Relaxed structures: amorphous SiO2/HfO2 with an oxide layer of 75% Lu and 25% Y

Each slab has the added oxide between SiO2 below and HfO2 above. Learned potentials melted, quenched and relaxed it. DFT then relaxed only its middle, for up to 12 steps.

A slab (Hf24Lu6O108Si24Y2), relaxed in r2SCAN:
164
Lattice="10.5 0 0 0 10.5 0 0 0 29" pbc="T T F"
O 4.413 2.258 5.161
O 3.94 5.146 5.211
O 2.058 3.404 5.35
O 4.41 7.723 5.466
O 2.868 0.084 5.622
O 1.858 6.798 5.621
O 5.436 10.142 5.553
Si 3.628 3.621 5.695
O 9.622 7.086 5.669
O 7.02 7.79 5.827
Si 4.308 0.776 5.91
O 0.536 1.276 5.859
Si 3.434 6.524 5.947
O 0.703 9.109 6.04
Si 5.616 8.594 6.117
O 10.113 3.799 6.191
Si 0.883 2.815 6.279
O 7.891 5.193 6.3
Si 0.564 7.515 6.297
Si 8.194 6.815 6.421
Si 1.424 10.497 6.359
O 8.135 2.381 7.012
Si 8.693 3.921 6.964
O 3.928 3.719 7.284
O 4.317 1.161 7.502
O 3.536 6.479 7.557
O 5.439 8.671 7.733
O 1.507 2.741 7.796
O 0.491 7.145 7.894
O 1.609 0.13 7.98
O 6.822 0.281 8.03
O 8.406 7.182 8.001
Si 4.563 2.6 8.239
Si 7.302 1.797 8.296
O 6.127 2.892 8.336
O 8.848 4.271 8.525
Si 1.221 1.483 8.783
Si 9.74 7.282 8.94
Si 6.03 9.64 8.884
O 10.112 1.54 8.964
Si 3.858 6.547 9.103
O 5.43 6.468 9.467
O 9.811 8.79 9.54
O 3.221 5.199 9.691
O 4.019 2.598 9.76
O 0.837 4.458 9.834
O 3.044 7.791 9.844
O 4.885 10.225 9.83
O 7.779 1.702 9.867
Si 9.728 4.539 9.867
O 7.058 8.963 10.022
O 9.598 6.161 10.111
O 1.783 1.539 10.28
Si 9.315 1.747 10.345
Si 2.073 4.939 10.747
O 9.419 3.291 10.913
O 6.381 4.311 10.891
Si 5.892 5.85 10.929
Si 3.038 2.276 11.015
Si 10.026 9.365 11.035
O 9.753 0.47 11.266
Si 2.272 7.846 11.254
O 7.206 6.712 11.381
O 1.016 8.857 11.409
Si 7.382 8.296 11.484
O 2.519 3.698 11.691
O 1.817 6.309 11.657
O 4.666 6.095 11.926
Lu 4.91 10.219 11.866
O 8.922 8.649 11.985
O 3.674 1.388 12.154
Hf 6.442 3.007 12.39
O 3.284 8.543 12.366
O 6.47 1.018 12.564
O 6.499 8.917 12.687
O 7.958 3.358 13.524
O 5.04 3.663 13.572
Lu 4.052 5.593 13.851
Si 3.041 8.885 13.983
O 1.696 9.669 14.276
Lu 7.262 10.303 14.271
O 4.497 9.481 14.444
O 5.605 6.545 14.786
O 2.969 7.486 14.867
O 6.453 1.494 15.431
Y 4.58 2.825 15.496
Hf 7.999 3.332 15.456
Lu 0.454 8.527 15.49
O 9.338 9.819 15.475
O 3.279 4.548 15.668
O 8.982 5.055 15.72
Hf 4.995 8.042 15.757
O 9.402 2.085 15.915
O 6.583 9.178 15.994
O 6.203 4.022 16.413
Hf 9.731 0.517 17.093
O 0.617 7.018 17.167
O 1.007 9.5 17.269
Y 5.972 0.228 17.427
O 4.135 1.565 17.417
Lu 2.439 5.502 17.375
O 4.041 9.287 17.361
O 1.047 1.453 17.507
Hf 9.533 5.633 17.473
O 4.596 6.69 17.458
O 7.738 6.849 17.59
O 7.901 1.099 17.79
O 0.577 4.48 17.797
Hf 6.301 5.413 17.886
Hf 2.56 0.178 17.963
O 8.224 4.282 18.281
O 2.979 4.001 18.728
O 9.397 9.3 18.688
Hf 0.756 8.136 18.983
O 6.122 9.122 18.99
Lu 0.97 2.891 19.057
Hf 4.286 8.016 19.076
Hf 7.741 2.551 19.169
Hf 4.334 2.704 19.189
O 5.91 3.931 19.168
Hf 7.84 8.109 19.156
O 2.499 6.794 19.344
O 2.486 9.286 19.404
O 9.64 6.788 19.533
O 2.657 1.443 19.613
O 6.009 1.409 19.579
O 9.588 1.816 19.596
O 6.025 6.66 19.625
O 0.807 2.665 21.233
O 4.308 2.662 21.231
O 7.809 2.662 21.231
O 0.807 7.915 21.241
O 4.307 7.913 21.235
O 7.812 7.912 21.238
O 0.81 0.137 21.43
O 4.31 0.137 21.428
O 7.814 0.136 21.43
O 0.81 5.389 21.433
O 4.308 5.388 21.432
O 7.811 5.387 21.431
Hf 2.56 1.252 21.716
Hf 6.062 1.25 21.715
Hf 9.561 1.252 21.717
Hf 2.559 6.503 21.724
Hf 6.061 6.501 21.722
Hf 9.56 6.503 21.725
Hf 0.809 3.915 22.819
Hf 4.309 3.913 22.817
Hf 7.81 3.913 22.817
Hf 0.81 9.168 22.823
Hf 4.311 9.166 22.82
Hf 7.812 9.165 22.821
O 2.562 2.621 23.187
O 6.06 2.621 23.185
O 9.557 2.62 23.19
O 2.559 5.061 23.247
O 6.06 5.061 23.245
O 9.56 5.061 23.247
O 2.565 7.872 23.195
O 6.058 7.873 23.19
O 9.558 7.87 23.199
O 2.559 10.314 23.243
O 6.062 10.314 23.242
O 9.562 10.312 23.246

A slab (Hf24Lu6O108Si24Y2), relaxed in r2SCAN:
164
Lattice="10.5 0 0 0 10.5 0 0 0 29" pbc="T T F"
O 0.461 9.756 5.095
O 0.655 1.933 5.2
O 9.621 7.134 5.29
O 3.019 0.403 5.528
O 9.746 4.379 5.594
Si 1.363 0.512 5.704
Si 9.87 8.713 5.789
O 8.379 9.39 5.778
Si 10.28 2.947 6.185
Si 9.252 5.818 6.238
O 5.738 10.232 6.208
O 7.651 5.815 6.644
O 3.642 8.702 6.646
Si 4.124 10.233 6.585
O 8.962 2.128 6.723
O 4.944 6.432 6.722
Si 7.14 9.61 6.836
O 2.16 6.698 7.185
O 0.056 8.493 7.242
O 1.25 0.537 7.321
Si 6.43 6.566 7.436
Si 3.674 7.267 7.357
O 0.745 3.134 7.501
O 6.796 8.162 7.499
O 10.139 5.967 7.594
Si 0.728 7.141 7.837
O 7.773 0.113 7.949
O 4.055 0.388 8.079
Si 8.644 1.46 8.175
Si 0.999 1.764 8.357
O 10.024 1.429 9.017
O 7.415 2.286 9.034
O 6.143 5.999 8.958
O 3.961 7.389 8.952
O 1.256 7.658 9.286
O 2.247 1.722 9.418
Si 3.516 0.646 9.538
Si 2.736 8.053 9.919
O 2.962 9.717 10.065
O 4.907 1.245 10.225
Si 6.5 1.723 10.287
Si 6.781 5.805 10.473
O 7.487 0.519 10.787
O 7.995 4.829 10.908
O 7.135 7.359 10.888
O 5.512 5.283 11.409
O 2.641 7.57 11.409
O 6.409 2.775 11.551
O 10.2 0.799 11.65
Si 8.675 0.291 11.856
O 8.719 9.22 12.122
Si 7.824 7.882 12.238
Si 5.547 3.979 12.358
O 0.636 5.248 12.389
O 2.205 1.619 12.713
Lu 8.589 3.743 12.693
O 8.846 6.769 12.747
O 4.105 3.425 12.762
Si 0.679 1.12 12.981
O 8.162 1.251 13.099
O 4.307 9.711 13.129
Lu 2.257 8.535 13.152
Lu 1.95 3.818 13.266
O 6.652 8.253 13.311
Si 10.224 6.153 13.371
O 10.478 2.537 13.514
O 4.05 7.233 13.632
O 6.528 4.081 13.702
Y 4.311 1.321 13.82
Si 5.106 8.452 13.769
O 0.772 10.201 13.783
O 0.536 7.384 14.046
O 9.524 4.958 14.253
Si 7.877 1.085 14.71
O 6.324 0.705 14.923
O 2.852 5.101 14.926
O 8.13 2.572 15.304
O 5.226 8.476 15.408
O 8.779 10.414 15.362
O 3.506 0.564 15.545
O 1.683 3.028 15.468
O 4.416 3.12 15.638
O 2.362 8.56 15.572
Lu 10.455 8.906 15.59
Lu 3.764 6.827 15.713
Lu 10.059 3.634 15.882
Hf 6.397 3.781 15.926
Si 2.982 3.845 15.994
O 8.683 7.763 16.13
Y 7.054 9.2 16.24
Si 2.727 9.962 16.337
O 5.384 5.532 16.528
O 8.063 4.754 16.569
O 1.215 10.459 16.745
O 0.158 5.523 16.792
O 2.839 4.447 17.526
Hf 8.709 6.323 17.562
O 6.163 2.678 17.729
O 3.638 9.732 17.697
O 10.417 2.769 17.914
O 0.147 7.875 17.858
O 3.296 7.079 18.049
O 6.683 7.68 17.964
O 6.644 10.336 18.112
O 3.047 1.833 18.248
Hf 1.338 6.144 18.291
Hf 4.894 0.932 18.37
Hf 0.931 1.052 18.429
Hf 5.305 6.178 18.448
O 9.767 0.052 18.84
O 7.126 5.32 18.909
O 9.822 5.602 19.149
Hf 3.111 3.455 19.482
Hf 3.219 8.738 19.526
Hf 6.623 3.516 19.556
O 4.758 4.662 19.604
Hf 6.613 8.924 19.579
Hf 10.341 8.854 19.591
O 1.665 10.009 19.607
Hf 10.216 3.734 19.671
O 1.597 4.759 19.735
O 4.821 10.068 19.872
O 4.993 2.197 20.033
O 8.43 2.745 20.049
O 5.045 7.552 20.036
O 8.455 8.061 19.982
O 1.317 2.296 20.11
O 1.523 7.497 20.058
O 3.204 3.525 21.732
O 6.705 3.526 21.733
O 10.206 3.523 21.735
O 3.207 8.775 21.73
O 6.709 8.776 21.729
O 10.209 8.776 21.729
O 3.206 0.998 21.925
O 6.708 1 21.927
O 10.206 0.997 21.929
O 3.207 6.248 21.928
O 6.704 6.248 21.927
O 10.203 6.248 21.929
Hf 1.455 2.112 22.217
Hf 4.957 2.112 22.214
Hf 8.457 2.113 22.218
Hf 1.455 7.362 22.213
Hf 4.956 7.363 22.214
Hf 8.454 7.362 22.215
Hf 3.205 4.775 23.317
Hf 6.703 4.775 23.317
Hf 10.204 4.776 23.319
Hf 3.206 10.026 23.315
Hf 6.707 10.026 23.315
Hf 10.206 10.023 23.316
O 1.456 0.671 23.742
O 4.955 0.672 23.739
O 8.455 0.672 23.744
O 1.456 3.48 23.689
O 4.955 3.479 23.687
O 8.457 3.481 23.69
O 1.455 5.921 23.74
O 4.955 5.922 23.742
O 8.452 5.921 23.743
O 1.455 8.73 23.684
O 4.958 8.731 23.685
O 8.456 8.731 23.686

A slab (Hf24Lu6O108Si24Y2), relaxed in r2SCAN:
164
Lattice="10.5 0 0 0 10.5 0 0 0 29" pbc="T T F"
O 3.448 8.718 5.051
O 0.634 7.739 5.206
O 6.03 9.548 5.181
O 8.596 8.468 5.54
O 4.009 0.845 5.647
O 7.993 0.663 5.812
Si 2.166 7.961 5.777
Si 4.506 9.771 5.762
O 9.42 3.087 5.931
O 9.349 5.873 6.023
O 2.666 6.396 6.003
Si 7.485 9.611 5.954
O 3.148 3.468 6.115
Si 9.773 7.464 6.095
O 10.472 0.589 6.197
Si 9.185 1.55 6.491
Si 3.411 1.947 6.71
Si 9.834 4.478 6.736
Si 2.521 4.906 6.711
O 0.948 4.583 6.885
O 1.863 9.152 6.891
Si 1.078 0.036 7.253
O 2.069 1.305 7.368
O 4.611 9.432 7.36
O 7.209 9.273 7.517
O 10.144 7.732 7.672
O 4.399 2.02 8.008
O 8.902 1.745 8.091
O 3.348 5.159 8.069
O 9.188 4.302 8.225
Si 5.838 8.989 8.315
O 0.243 10.16 8.592
O 5.655 7.423 8.703
Si 10.391 8.614 9.024
Si 8.645 3.029 9.08
O 7.114 3.548 9.264
Si 4.395 2.186 9.607
Si 3.329 4.954 9.651
O 5.814 9.804 9.658
O 4.657 3.87 9.902
O 1.135 8.09 9.949
O 9.04 8.595 9.915
Si 5.302 6.92 10.2
O 5.744 1.66 10.271
O 2.062 4.25 10.296
O 3.801 6.319 10.306
O 3.014 1.886 10.358
O 9.199 2.69 10.546
Si 6.307 4.154 10.512
O 6.366 5.772 10.539
Si 6.347 0.268 10.829
O 7.923 0.126 11.072
Si 2.238 2.975 11.373
O 5.283 7.989 11.406
Si 8.961 9.335 11.39
O 2.905 9.511 11.41
Si 1.409 8.697 11.476
O 0.06 9.656 11.704
O 0.814 2.464 11.874
O 6.508 3.596 11.938
Si 9.715 2.665 12.123
Si 4.33 9.201 12.106
O 5.427 10.41 12.115
O 8.243 8.452 12.5
O 3.166 3.379 12.569
O 1.631 7.665 12.659
O 9.18 3.905 12.951
O 9.315 1.343 13.082
Y 6.537 7.743 13.543
O 4.4 8.643 13.609
Lu 7.211 3.92 13.868
O 6.114 5.789 14.291
O 5.389 2.877 14.488
Lu 2.748 7.526 14.467
Lu 3.375 3.706 14.62
Si 9.07 1.208 14.689
O 2.345 5.531 14.705
O 7.79 2.055 15.159
O 8.943 10.215 15.337
O 10.491 1.682 15.466
O 1.062 7.889 15.702
O 6.757 7.942 15.685
O 2.57 0.378 16.052
O 9.884 4.241 16.064
Lu 0.911 5.822 16.246
Hf 5.989 2.634 16.349
O 7.204 4.385 16.327
Hf 5.8 6.126 16.343
O 4.061 7.282 16.342
Y 0.668 9.858 16.32
O 5.428 0.664 16.389
Si 0.319 2.96 16.43
O 1.859 3.418 16.36
O 4.589 4.326 16.375
Lu 7.033 9.841 16.436
Hf 3.672 0.475 17.615
Hf 8.503 4.209 17.866
O 7.344 6.288 17.934
O 10.266 2.713 17.956
O 2.147 5.935 17.96
O 4.826 2.372 18.134
O 7.428 2.37 18.053
O 10.19 8.99 18.102
O 4.867 9.238 18.147
O 9.926 5.912 18.194
Lu 3.448 4.059 18.26
O 4.828 5.923 18.347
O 2.315 9.45 18.279
Hf 3.526 7.584 18.368
O 7.588 9.383 18.406
O 2.384 1.716 18.711
Hf 8.741 7.644 18.7
O 7.432 4.28 19.643
Hf 0.842 2.438 19.75
Hf 6.161 2.525 19.678
Hf 0.914 5.765 19.726
Hf 0.892 9.213 19.723
Hf 6.221 5.882 19.792
Hf 6.092 9.232 19.761
O 2.065 4.13 19.865
O 2.095 7.51 19.906
O 0.049 0.568 20.212
O 5.433 0.624 20.166
O 4.947 4.088 20.212
O 10.111 4.11 20.249
O 4.82 7.644 20.193
O 7.392 7.563 20.182
O 10.09 7.606 20.253
O 0.883 2.362 21.889
O 6.133 2.352 21.89
O 0.885 5.85 21.884
O 6.134 5.854 21.887
O 6.136 9.348 21.889
O 0.885 9.353 21.888
O 3.608 2.351 22.082
O 8.856 2.356 22.08
O 3.61 5.851 22.08
O 8.859 5.854 22.076
O 3.609 9.35 22.08
O 8.861 9.356 22.082
Hf 4.724 0.6 22.373
Hf 9.973 0.607 22.372
Hf 4.724 4.102 22.372
Hf 9.976 4.105 22.37
Hf 4.728 7.6 22.373
Hf 9.976 7.602 22.367
Hf 2.139 2.353 23.471
Hf 7.39 2.353 23.473
Hf 2.14 5.85 23.468
Hf 7.393 5.851 23.47
Hf 2.141 9.35 23.47
Hf 7.391 9.351 23.471
O 0.847 0.608 23.842
O 6.096 0.602 23.843
O 0.848 4.108 23.845
O 6.099 4.105 23.843
O 0.849 7.602 23.839
O 6.099 7.603 23.846
O 3.287 0.599 23.895
O 8.537 0.604 23.898
O 3.289 4.101 23.896
O 8.54 4.103 23.895
O 3.289 7.6 23.896
O 8.541 7.601 23.892

A slab (Hf24Lu6O108Si24Y2), relaxed in r2SCAN:
164
Lattice="10.5 0 0 0 10.5 0 0 0 29" pbc="T T F"
O 6.463 9.793 5.245
O 0.962 0.732 5.298
O 8.982 10.395 5.306
O 3.79 0.089 5.527
O 9.45 2.54 5.547
O 8.366 7.775 5.483
O 7.145 3.904 5.626
Si 7.912 9.303 5.824
Si 9.97 1.032 5.906
O 9.337 5.275 5.856
O 4.889 5.607 5.929
O 4.597 8.189 5.973
Si 5.062 9.721 6.083
Si 2.286 0.317 6.163
O 4.737 3.018 6.169
Si 8.681 3.822 6.194
Si 5.747 4.28 6.361
Si 9.066 6.73 6.538
Si 4.341 6.861 6.834
O 0.046 7.358 6.868
O 1.889 9.407 6.874
O 2.49 1.681 7.036
O 2.732 6.909 7.179
Si 3.699 2.698 7.359
Si 1.471 7.931 7.432
O 9.979 0.842 7.522
O 7.829 9.237 7.458
O 5.452 10.163 7.622
O 8.748 3.639 7.814
O 8.011 6.479 7.797
O 3.157 4.156 7.899
O 6.177 4.528 7.912
O 5.326 6.929 8.144
O 0.675 4.201 8.538
Si 6.609 5.971 8.518
Si 6.807 9.943 8.512
O 4.516 2.015 8.578
Si 9.428 0.731 9.048
O 1.486 8.171 8.988
Si 9.752 3.677 9.099
O 7.764 0.608 9.155
Si 2.173 4.439 9.167
O 9.774 2.166 9.729
O 6.32 9.042 9.811
O 2.29 5.893 9.949
O 10.077 9.989 9.869
Si 4.02 2.379 10.124
O 2.59 3.228 10.146
O 6.785 5.847 10.074
Si 2.279 7.522 10.231
O 9.376 4.656 10.337
O 9.793 7.282 10.292
O 3.794 8.081 10.381
O 5.209 3.41 10.568
Si 5.229 8.568 10.946
Si 10.324 8.723 10.909
O 3.85 1.168 11.099
Si 9.612 5.973 11.259
O 1.362 8.281 11.352
Si 6.742 6.038 11.659
O 5.745 7.288 11.896
O 8.248 6.329 12.084
O 5.234 9.663 12.117
Si 5.427 3.458 12.162
O 9.461 9.067 12.235
O 6.283 4.782 12.5
O 0.117 5.856 12.501
Lu 7.225 0.423 12.586
O 6.078 2.095 12.696
O 3.976 3.625 12.799
Lu 3.965 0.699 13.194
O 1.89 0.086 13.396
O 1.567 2.89 13.621
O 8.598 0.943 14.02
Hf 9.602 7.88 13.999
Si 3.029 3.458 14.09
O 7.597 7.737 14.212
Lu 0.278 1.274 14.331
O 1.081 8.185 14.323
Y 5.461 8.198 14.251
O 6.199 10.337 14.347
Y 0.603 4.799 14.431
Si 1.97 9.484 14.645
O 2.724 4.911 14.679
O 3.606 9.349 14.732
O 3.811 2.298 14.923
O 9.631 6.232 15.306
O 10.205 2.997 15.439
O 9.298 9.346 15.384
O 5.472 6.493 15.528
Hf 7.661 10.475 15.682
O 1.225 10.393 15.804
Lu 7.575 6.577 16.056
O 6.562 8.801 16.565
O 6.296 0.874 17.043
O 8.841 0.974 17.189
O 6.101 4.424 17.207
Lu 4.79 2.641 17.281
O 3.504 4.44 17.345
O 8.7 4.702 17.342
Hf 4.747 6.021 17.309
O 3.696 0.751 17.416
Hf 9.943 2.87 17.391
O 0.998 7.708 17.36
O 3.88 7.942 17.449
Lu 10.353 9.595 17.388
O 8.853 7.773 17.461
Hf 4.947 9.702 17.637
O 0.769 4.423 17.656
Hf 10.26 6.218 17.904
O 0.876 1.742 18.136
O 6.441 6.51 18.448
Hf 7.371 4.447 18.842
Hf 2.42 0.848 18.942
Hf 7.513 1.022 18.873
Hf 2.345 7.934 18.886
O 6.319 2.648 19.005
Hf 2.365 4.534 18.954
Hf 7.603 8.104 18.992
O 1.276 9.661 18.972
O 6.349 9.745 19.103
O 3.383 2.712 19.334
O 8.846 2.775 19.252
O 3.693 6.117 19.323
O 8.891 9.762 19.346
O 1.162 6.235 19.361
O 8.847 6.205 19.45
O 3.738 9.635 19.407
O 2.475 0.955 21.044
O 7.728 0.961 21.03
O 7.728 4.457 21.03
O 2.478 7.943 21.043
O 7.73 7.954 21.027
O 2.476 4.444 21.051
O 4.999 0.957 21.227
O 10.253 0.957 21.239
O 5.001 4.455 21.233
O 10.254 4.455 21.242
O 5.002 7.953 21.224
O 10.256 7.957 21.234
Hf 3.881 2.705 21.529
Hf 9.137 2.707 21.522
Hf 3.883 6.203 21.529
Hf 9.139 6.207 21.518
Hf 3.885 9.703 21.521
Hf 9.14 9.707 21.519
Hf 1.221 0.953 22.631
Hf 6.469 0.957 22.613
Hf 1.219 4.452 22.635
Hf 6.473 4.457 22.615
Hf 1.22 7.952 22.628
Hf 6.472 7.956 22.61
O 2.512 2.697 23.008
O 5.32 2.706 23.049
O 7.759 2.71 22.987
O 2.511 6.201 23.003
O 5.321 6.21 23.049
O 7.76 6.21 22.982
O 2.512 9.698 22.992
O 5.321 9.707 23.042
O 7.76 9.707 22.98
O 0.069 2.704 23.059
O 0.068 6.207 23.055
O 0.07 9.704 23.056

A slab (Hf24Lu6O108Si24Y2), relaxed in r2SCAN:
164
Lattice="10.5 0 0 0 10.5 0 0 0 29" pbc="T T F"
O 3.967 4.629 5.22
O 3.258 1.998 5.455
O 1.226 3.705 5.511
O 4.621 7.228 5.552
Si 2.859 3.557 5.814
O 6.643 5.344 5.883
Si 5.016 5.669 5.966
O 6.356 9.007 6.217
O 9.648 1.973 6.283
O 9.304 4.615 6.263
O 8.404 7.239 6.321
O 3.869 9.921 6.271
O 8.76 9.915 6.444
Si 10.417 3.417 6.493
Si 4.815 8.59 6.487
Si 8.084 5.656 6.647
Si 3.644 0.997 6.702
Si 7.81 8.662 6.849
Si 8.967 0.831 7.232
O 5.014 1.647 7.29
O 2.965 3.715 7.426
O 4.716 5.544 7.544
O 2.458 1.23 7.844
O 7.546 1.38 7.79
O 0.539 3.223 8.012
O 4.599 8.04 8.016
O 2.336 6.853 8.2
O 8.011 5.58 8.276
Si 6.07 1.26 8.437
Si 2.073 2.758 8.378
Si 3.93 6.607 8.442
O 9.85 0.458 8.526
O 7.625 8.585 8.482
O 5.637 10.237 8.806
O 10.43 6.488 9
O 0.984 8.976 9.091
Si 1.256 7.383 9.302
Si 8.978 5.989 9.517
Si 6.663 9.251 9.602
O 5.84 2.219 9.712
Si 0.069 10.102 9.653
O 4.201 6.194 9.935
O 2.261 2.775 10.016
O 8.046 6.968 10.428
O 0.944 0.641 10.467
O 9.343 4.793 10.562
O 9.647 9.231 10.673
O 7.404 10.35 10.688
O 1.719 7.198 10.842
O 6.029 8.333 10.764
Si 2.154 1.493 11.068
Si 5.858 2.917 11.211
O 6.963 4.096 11.155
O 3.51 0.733 11.357
O 4.457 3.566 11.66
Lu 3.578 5.402 11.656
Si 8.564 9.778 11.716
Si 8.325 4.615 11.813
Si 7.113 7.253 11.755
Lu 5.275 0.096 12.172
O 6.335 1.806 12.273
O 5.641 6.72 12.454
O 9.383 0.33 12.639
O 1.326 1.74 12.578
O 1.6 5.257 12.616
O 7.804 8.598 12.59
O 7.936 5.982 12.657
O 1.27 9.513 12.828
O 9.039 3.728 12.947
Hf 1.52 7.444 12.868
Si 0.469 0.349 13.136
Lu 0.592 3.74 13.509
O 3.382 6.857 13.545
O 4.891 8.952 13.738
Si 4.911 7.305 13.771
O 0.308 7.306 14.269
O 5.002 0.797 14.397
O 0.277 0.74 14.727
Lu 8.191 4.557 14.929
O 5.633 6.848 15.122
Si 4.454 9.937 15.056
O 10.301 4.415 15.252
O 8.614 2.316 15.418
O 6.159 3.698 15.363
O 2.906 9.818 15.397
Si 9.459 0.98 15.745
Lu 6.58 1.69 15.69
O 8.315 10.327 15.71
O 8.608 6.451 15.806
Y 7.515 8.208 15.816
Lu 0.298 6.294 16.089
O 2.281 4.764 16.311
O 5.441 9.512 16.273
Y 4.726 5.07 16.366
Hf 1.671 10.258 16.967
O 10.372 1.035 17.114
O 0.547 8.623 17.058
O 2.726 1.631 17.532
O 6.638 5.063 17.739
O 4.004 6.775 17.74
O 6.808 1.783 17.838
Hf 2.077 3.567 17.857
O 6.873 7.956 17.872
Hf 4.91 8.56 18.122
O 3.27 9.733 18.136
O 4.014 4.048 18.201
O 10.325 6.416 18.204
O 0.05 3.388 18.515
Hf 0.005 8.433 19.043
O 1.058 10.277 19.037
Hf 6.711 3.555 19.087
Hf 10.358 1.393 19.241
O 8.952 10.206 19.189
Hf 3.555 0.923 19.345
Hf 7.068 6.46 19.318
Hf 7.168 0.535 19.439
O 5.375 10.137 19.372
O 1.907 4.905 19.457
Hf 3.78 5.722 19.478
Hf 10.333 5.126 19.614
O 8.316 4.799 19.653
O 1.837 2.104 19.887
O 5.229 2.156 19.869
O 8.441 2.197 19.866
O 5.208 7.444 19.872
O 8.748 7.532 19.911
O 1.566 7.653 19.924
O 5.55 4.93 20
O 3.458 0.998 21.508
O 6.954 1 21.506
O 10.453 0.998 21.503
O 3.457 6.248 21.506
O 6.95 6.249 21.508
O 10.455 6.247 21.503
O 3.458 3.525 21.699
O 6.952 3.526 21.7
O 10.457 3.523 21.698
O 3.458 8.775 21.699
O 6.953 8.777 21.698
O 10.455 8.775 21.698
Hf 1.707 2.409 21.986
Hf 5.205 2.408 21.99
Hf 8.704 2.409 21.988
Hf 1.706 7.66 21.985
Hf 5.206 7.658 21.989
Hf 8.704 7.66 21.987
Hf 3.457 4.995 23.09
Hf 6.954 4.994 23.092
Hf 10.457 4.995 23.087
Hf 3.458 10.244 23.09
Hf 6.956 10.245 23.09
Hf 10.456 10.248 23.087
O 1.702 1.04 23.46
O 5.209 1.039 23.466
O 8.708 1.039 23.462
O 1.709 3.847 23.513
O 5.204 3.844 23.521
O 8.705 3.845 23.514
O 1.703 6.289 23.456
O 5.205 6.288 23.464
O 8.707 6.286 23.457
O 1.708 9.099 23.511
O 5.206 9.096 23.517
O 8.705 9.097 23.513

A slab (Hf24Lu6O108Si24Y2), relaxed in r2SCAN:
164
Lattice="10.5 0 0 0 10.5 0 0 0 29" pbc="T T F"
O 2.502 4.258 5.047
O 5.231 5.897 5.269
O 10.445 3.09 5.466
Si 3.899 4.96 5.697
O 7.493 2.953 5.891
O 7.966 6.501 5.926
O 4.702 3.563 6.024
Si 1.437 3.488 6.06
Si 9.06 3.06 6.406
Si 6.396 6.218 6.413
O 0.376 6.528 6.439
O 2.119 2.193 6.724
O 3.147 6.063 6.67
Si 6.14 3.351 6.774
Si 9.309 6.097 6.809
O 9.16 4.525 7.051
O 5.918 7.503 7.269
O 9.197 1.808 7.439
O 1.319 4.409 7.42
O 6.425 4.864 7.351
Si 1.668 5.991 7.36
O 5.834 2.175 7.843
O 5.696 10.062 8.008
O 3.481 0.656 8.089
Si 2.323 1.757 8.277
O 9.209 6.753 8.257
Si 6.169 8.598 8.429
Si 5.029 0.92 8.508
O 7.749 8.847 8.62
O 0.892 1.212 8.799
O 1.892 6.64 8.839
Si 9.854 1.72 8.922
Si 8.792 7.839 9.335
O 2.942 2.756 9.425
O 9.658 3.189 9.546
O 5.41 7.858 9.614
O 10.101 8.708 9.71
O 9.276 0.664 10.006
O 5.069 1.345 10.078
Si 1.483 6.218 10.391
O 0.074 5.45 10.491
Si 4.054 2.516 10.63
Si 10.01 9.939 10.743
O 8.136 7.383 10.777
O 4.785 3.969 10.925
Si 9.929 3.995 10.942
O 3.621 9.001 10.989
O 2.612 5.298 11.074
Si 4.956 8.08 11.121
O 1.445 7.563 11.315
O 1.039 10.142 11.329
O 8.491 4.269 11.672
Si 2.158 8.953 11.675
O 0.419 3.147 11.844
Si 4.042 5.137 11.799
O 4.735 6.625 11.819
O 6.195 8.885 11.818
O 3.485 1.961 12.028
Si 7.743 8.372 12.014
O 8.936 9.579 11.964
Lu 1.55 1.967 13.127
Si 7.782 3.962 13.108
O 6.795 2.669 13.199
O 2.572 9.151 13.222
O 3.874 4.561 13.317
O 7.846 8.021 13.559
Lu 4.939 1.829 13.934
O 7.249 5.243 13.909
O 8.967 3.307 14.091
O 0.658 0.261 14.168
Si 1.658 9.528 14.515
Y 9.125 9.669 14.5
O 3.031 1.512 14.613
O 0.507 8.374 14.6
O 0.862 3.056 14.878
Si 4.231 4.689 14.935
O 10.242 5.566 14.954
Si 10.081 3.974 15.097
O 4.799 6.209 15.143
O 5.314 3.546 15.308
Lu 7.035 6.893 15.289
O 5.888 0.913 15.71
Y 7.494 2.491 15.758
O 2.604 9.392 15.816
O 2.937 4.385 15.855
O 5.637 8.607 15.921
O 8.62 0.6 16.013
Hf 0.098 7.123 16.13
O 8.817 8.095 16.059
Hf 3.871 7.697 16.239
Lu 2.263 2.248 16.4
O 2.078 6.752 16.421
O 9.279 3.746 16.504
O 7.221 5.865 17.344
Hf 5.522 10.271 17.309
O 0.673 0.927 17.645
O 3.703 0.989 17.652
O 1.089 3.468 17.827
Hf 2.26 5.125 17.802
O 0.136 5.889 17.848
O 4.184 6.262 17.773
O 0.404 8.555 17.84
Lu 9.272 10.104 17.845
O 7.194 3.378 17.938
O 4.024 8.82 17.967
O 3.912 3.708 18.108
O 7.205 9.331 18.088
Hf 8.873 4.841 18.203
Lu 2.155 10.011 18.23
Hf 5.637 4.842 18.349
O 5.829 1.079 19.029
O 9.079 1.193 19.257
Hf 0.576 2.241 19.372
O 2.167 6.346 19.426
Hf 3.858 2.211 19.479
O 8.886 6.441 19.48
Hf 0.309 7.4 19.507
Hf 7.342 7.864 19.516
Hf 7.386 2.166 19.58
Hf 3.975 7.508 19.578
O 5.806 6.328 19.666
O 2.182 1.052 19.764
O 9.173 3.675 19.831
O 9.194 8.871 19.938
O 2.2 3.54 20.038
O 5.669 3.565 20
O 2.158 8.752 19.986
O 5.574 8.803 20.072
O 0.406 2.42 21.623
O 3.903 2.42 21.623
O 7.405 2.422 21.622
O 0.407 7.67 21.625
O 3.904 7.67 21.626
O 7.408 7.671 21.625
O 0.411 4.947 21.819
O 3.91 4.946 21.819
O 7.411 4.948 21.817
O 0.41 10.196 21.819
O 3.909 10.195 21.819
O 7.41 10.197 21.816
Hf 2.16 3.831 22.109
Hf 5.66 3.833 22.106
Hf 9.16 3.833 22.107
Hf 2.159 9.082 22.11
Hf 5.659 9.084 22.108
Hf 9.159 9.083 22.109
Hf 0.41 1.169 23.207
Hf 3.91 1.169 23.207
Hf 7.41 1.169 23.205
Hf 0.412 6.418 23.209
Hf 3.912 6.416 23.209
Hf 7.411 6.418 23.208
O 2.16 0.02 23.633
O 5.661 0.021 23.632
O 9.16 0.021 23.632
O 2.156 2.461 23.582
O 5.657 2.463 23.578
O 9.157 2.463 23.578
O 2.163 5.27 23.634
O 5.662 5.271 23.633
O 9.161 5.271 23.632
O 2.157 7.711 23.584
O 5.657 7.712 23.581
O 9.159 7.712 23.582
